Relaxed structures: Im-3m Fe(100) on I4/mcm Mo2B(001)

4 cells of Fe(100) on 1 of Mo2B(001), with [010] along [010]; the film is strained by −3.1% and −3.1% in the plane and +3.4% along its normal. The learned potential PET-MAD placed the film on the substrate, for up to three pairs of terminations. DFT then relaxed up to 6 Å on each side of the interface, with the rest of the substrate held and the rest of the film rigid, and the same atoms of each slab alone.

The interface (B10Fe36Mo20), relaxed in r2SCAN+rVV10:
66
Lattice="5.5335 0 0 0 5.5335 0 0 0 38.4" pbc="T T F"
B 2.768 2.764 7.353
B 0 5.533 7.355
Mo 1.824 0.943 8.034
Mo 4.588 1.823 8.034
Mo 0.943 3.709 8.034
Mo 3.711 4.589 8.032
B 2.768 2.766 9.201
B 0 5.533 9.2
Mo 3.714 0.945 10.373
Mo 0.946 1.821 10.373
Mo 4.587 3.715 10.373
Mo 1.819 4.586 10.374
B 0.001 0 11.571
B 2.767 2.766 11.567
Mo 1.83 0.938 12.751
Mo 4.595 1.829 12.751
Mo 0.939 3.703 12.751
Mo 3.704 4.594 12.751
B 0.001 5.532 13.943
B 2.767 2.766 13.951
Mo 3.692 0.922 15.117
Mo 0.924 1.84 15.117
Mo 4.611 3.69 15.117
Mo 1.842 4.609 15.117
B 2.767 2.765 16.252
B 0.001 5.532 16.258
Mo 1.7 1.067 17.493
Mo 4.466 1.698 17.493
Mo 1.069 3.832 17.493
Mo 3.835 4.463 17.493
Fe 2.768 2.764 19.271
Fe 0.001 5.531 19.27
Fe 0.001 2.764 19.378
Fe 2.768 5.531 19.378
Fe 1.4 1.365 20.799
Fe 4.167 1.396 20.799
Fe 1.369 4.132 20.799
Fe 4.136 4.163 20.799
Fe 0.001 2.764 22.285
Fe 2.768 2.764 22.284
Fe 0.001 5.531 22.284
Fe 2.768 5.531 22.285
Fe 1.386 1.379 23.78
Fe 4.152 1.381 23.78
Fe 1.384 4.146 23.78
Fe 4.15 4.148 23.78
Fe 0.001 2.764 25.267
Fe 2.768 2.764 25.267
Fe 0.001 5.53 25.267
Fe 2.768 5.53 25.267
Fe 1.385 1.38 26.743
Fe 4.151 1.38 26.743
Fe 1.385 4.147 26.743
Fe 4.151 4.147 26.743
Fe 0.001 2.764 28.219
Fe 2.768 2.764 28.219
Fe 0.001 5.53 28.219
Fe 2.768 5.53 28.219
Fe 1.385 1.38 29.695
Fe 4.151 1.38 29.695
Fe 1.385 4.147 29.695
Fe 4.151 4.147 29.695
Fe 0.001 2.764 31.171
Fe 2.768 2.764 31.171
Fe 0.001 5.53 31.171
Fe 2.768 5.53 31.171

The strained slab of Im-3m Fe(100) alone (Fe36), relaxed in r2SCAN+rVV10:
36
Lattice="5.5335 0 0 0 5.5335 0 0 0 25.6" pbc="T T F"
Fe 0.002 2.763 6.882
Fe 2.769 2.763 6.882
Fe 0.002 5.529 6.882
Fe 2.769 5.529 6.882
Fe 1.385 1.38 8.337
Fe 4.152 1.38 8.337
Fe 1.385 4.146 8.337
Fe 4.152 4.146 8.337
Fe 0.002 2.763 9.834
Fe 2.769 2.763 9.834
Fe 0.002 5.53 9.834
Fe 2.769 5.53 9.834
Fe 1.385 1.38 11.316
Fe 4.152 1.38 11.316
Fe 1.385 4.146 11.316
Fe 4.152 4.146 11.316
Fe 0.002 2.763 12.8
Fe 2.769 2.763 12.8
Fe 0.002 5.53 12.8
Fe 2.769 5.53 12.8
Fe 1.385 1.38 14.276
Fe 4.152 1.38 14.276
Fe 1.385 4.146 14.276
Fe 4.152 4.146 14.276
Fe 0.002 2.763 15.752
Fe 2.769 2.763 15.752
Fe 0.002 5.53 15.752
Fe 2.769 5.53 15.752
Fe 1.385 1.38 17.228
Fe 4.152 1.38 17.228
Fe 1.385 4.146 17.228
Fe 4.152 4.146 17.228
Fe 0.002 2.763 18.704
Fe 2.769 2.763 18.704
Fe 0.002 5.53 18.704
Fe 2.769 5.53 18.704

The interface (B10Fe36Mo20), relaxed in r2SCAN+rVV10:
66
Lattice="5.5335 0 0 0 5.5335 0 0 0 38.4" pbc="T T F"
Mo 3.805 0.825 7.469
Mo 0.818 1.728 7.466
Mo 4.71 3.8 7.472
Mo 1.728 4.716 7.468
B 2.761 2.766 8.15
B 5.532 5.533 8.781
Mo 1.859 0.998 9.742
Mo 4.535 1.86 9.743
Mo 0.994 3.673 9.743
Mo 3.671 4.54 9.744
B 5.533 5.533 10.805
B 2.768 2.767 11.029
Mo 3.706 0.94 12.124
Mo 0.94 1.827 12.124
Mo 4.594 3.706 12.124
Mo 1.827 4.594 12.124
B 2.767 2.766 13.197
B 0 5.532 13.413
Mo 1.851 0.969 14.485
Mo 4.562 1.849 14.485
Mo 0.971 3.681 14.485
Mo 3.683 4.561 14.485
B 0 5.531 15.523
B 2.766 2.764 15.823
Mo 3.712 0.885 16.827
Mo 0.888 1.818 16.828
Mo 4.645 3.709 16.827
Mo 1.821 4.641 16.827
B 2.767 2.763 17.937
B 0 5.529 18.138
Fe 1.717 1.072 19.034
Fe 4.455 1.711 19.035
Fe 1.077 3.811 19.034
Fe 3.817 4.45 19.035
Fe 2.766 2.76 20.585
Fe 0 5.527 20.563
Fe 0 2.76 20.78
Fe 2.766 5.527 20.78
Fe 1.398 1.358 22.173
Fe 4.168 1.391 22.173
Fe 1.365 4.127 22.173
Fe 4.134 4.161 22.173
Fe 0 2.759 23.658
Fe 2.766 2.759 23.661
Fe 2.766 5.526 23.658
Fe 5.533 5.526 23.661
Fe 1.383 1.376 25.149
Fe 4.15 1.376 25.149
Fe 1.383 4.142 25.149
Fe 4.15 4.142 25.149
Fe 0 2.759 26.625
Fe 2.766 2.759 26.625
Fe 0 5.526 26.625
Fe 2.766 5.526 26.625
Fe 1.383 1.376 28.101
Fe 4.15 1.376 28.101
Fe 1.383 4.142 28.101
Fe 4.15 4.142 28.101
Fe 0 2.759 29.577
Fe 2.766 2.759 29.577
Fe 0 5.526 29.577
Fe 2.766 5.526 29.577
Fe 1.383 1.376 31.053
Fe 4.15 1.376 31.053
Fe 1.383 4.142 31.053
Fe 4.15 4.142 31.053

The interface (B10Fe36Mo20), relaxed in r2SCAN+rVV10:
66
Lattice="5.5335 0 0 0 5.5335 0 0 0 38.4" pbc="T T F"
B 2.766 2.764 7.216
Mo 1.793 0.944 7.928
Mo 4.587 1.792 7.93
Mo 0.943 3.737 7.927
Mo 3.739 4.586 7.927
B 2.767 2.766 8.998
B 5.533 0 9.118
Mo 3.699 0.959 10.241
Mo 0.96 1.835 10.241
Mo 4.573 3.7 10.241
Mo 1.832 4.572 10.24
B 0.001 0 11.388
B 2.767 2.766 11.502
Mo 1.827 0.94 12.63
Mo 4.594 1.827 12.63
Mo 0.94 3.706 12.63
Mo 3.706 4.594 12.63
B 2.767 2.767 13.769
B 0.001 0 13.857
Mo 3.693 0.933 14.986
Mo 0.934 1.842 14.986
Mo 4.602 3.692 14.986
Mo 1.843 4.6 14.986
B 0.001 0 16.046
B 2.768 2.766 16.096
Mo 1.72 0.967 17.382
Mo 4.567 1.718 17.382
Mo 0.969 3.814 17.381
Mo 3.817 4.565 17.381
B 2.768 2.767 17.802
Fe 0.004 5.532 19.294
Fe 0.005 2.766 19.481
Fe 2.771 5.533 19.481
Fe 2.772 2.767 19.683
Fe 1.378 1.332 20.989
Fe 4.206 1.372 20.99
Fe 1.338 4.16 20.99
Fe 4.167 4.2 20.989
Fe 0.006 2.766 22.465
Fe 2.773 2.766 22.456
Fe 0.006 5.533 22.502
Fe 2.772 5.533 22.465
Fe 1.395 1.384 23.967
Fe 4.155 1.388 23.967
Fe 1.39 4.144 23.967
Fe 4.151 4.149 23.967
Fe 0.006 2.766 25.455
Fe 2.773 2.766 25.455
Fe 0.006 5.533 25.455
Fe 2.773 5.533 25.455
Fe 1.389 1.383 26.931
Fe 4.156 1.383 26.931
Fe 1.389 4.149 26.931
Fe 4.156 4.149 26.931
Fe 0.006 2.766 28.407
Fe 2.773 2.766 28.407
Fe 0.006 5.533 28.407
Fe 2.773 5.533 28.407
Fe 1.389 1.383 29.883
Fe 4.156 1.383 29.883
Fe 1.389 4.149 29.883
Fe 4.156 4.149 29.883
Fe 0.006 2.766 31.359
Fe 2.773 2.766 31.359
Fe 0.006 5.533 31.359
Fe 2.773 5.533 31.359
